Relaxed structures from a DFT study of the gas-phase oxidative addition Fe(CO)4 + H2 → FeH2(CO)4

They can include metastable forms and fragments. Learned potentials proposed many of the starting structures.

A free molecule (4 C, 1 Fe and 4 O atoms, triplet), relaxed in ωB97X-D3(BJ):
9
pbc="F F F"
Fe 0.235 0.203 0.32
C -1.049 0.843 -0.842
O -1.844 1.22 -1.569
C 0.232 -1.549 -0.265
O 0.215 -2.627 -0.641
C -0.794 0.026 1.879
O -1.471 -0.121 2.783
C 1.783 0.828 -0.538
O 2.693 1.177 -1.126

A free molecule (4 C, 1 Fe, 2 H and 4 O atoms, singlet), relaxed in ωB97X-D3(BJ):
11
pbc="F F F"
Fe 0.067 0.076 -0.06
C 0.455 -0.926 1.416
O 0.735 -1.532 2.337
C 0.892 -0.915 -1.31
O 1.46 -1.456 -2.134
C -0.247 1.654 0.739
O -0.381 2.695 1.179
C -1.656 -0.453 -0.353
O -2.731 -0.757 -0.567
H -0.061 0.978 -1.262
H 1.465 0.636 0.016
